Relaxed crystal structures

HfTaSe4 (C2/m), relaxed in r2SCAN:
{"group": "C2/m", "cell": {"a": 14.391, "b": 3.623, "c": 6.307, "beta": 115.7}, "sites": [["Hf", "2a", 0, 0, 0], ["Ta", "2d", 0, 0.5, 0.5], ["Se", "4i", 0.1226, 0, 0.7824], ["Se", "4i", 0.3764, 0, 0.7033]]}

Ta4FeP (P4/mcc), relaxed in r2SCAN:
{"group": "P4/mcc", "cell": {"a": 6.153, "c": 4.949}, "sites": [["Ta", "8m", 0.159, 0.3335, 0], ["Fe", "2a", 0, 0, 0.25], ["P", "2c", 0.5, 0.5, 0.25]]}

Ta3SiTe6 (Pnma), relaxed in r2SCAN:
{"group": "Pnma", "cell": {"a": 6.399, "b": 14.717, "c": 11.574}, "sites": [["Ta", "4c", 0.0296, 0.25, 0.1878], ["Ta", "4c", 0.3037, 0.25, 0.5307], ["Ta", "4c", 0.3343, 0.25, 0.8364], ["Si", "4c", 0.4242, 0.25, 0.0753], ["Te", "8d", 0.146, 0.1268, 0.998], ["Te", "8d", 0.1531, 0.1221, 0.6817], ["Te", "8d", 0.2018, 0.123, 0.3432]]}

CaTa3S6 (P63/mcm), relaxed in r2SCAN:
{"group": "P6_3/mcm", "cell": {"a": 5.799, "c": 14.265}, "sites": [["Ca", "2b", 0, 0, 0], ["Ta", "2a", 0, 0, 0.25], ["Ta", "4c", "1/3", "2/3", 0.25], ["S", "12k", 0.3359, 0, 0.1412]]}

Ta4CoGe (P4/mcc), relaxed in r2SCAN:
{"group": "P4/mcc", "cell": {"a": 6.211, "c": 5.022}, "sites": [["Ta", "8m", 0.1466, 0.3284, 0], ["Co", "2a", 0, 0, 0.25], ["Ge", "2c", 0.5, 0.5, 0.25]]}
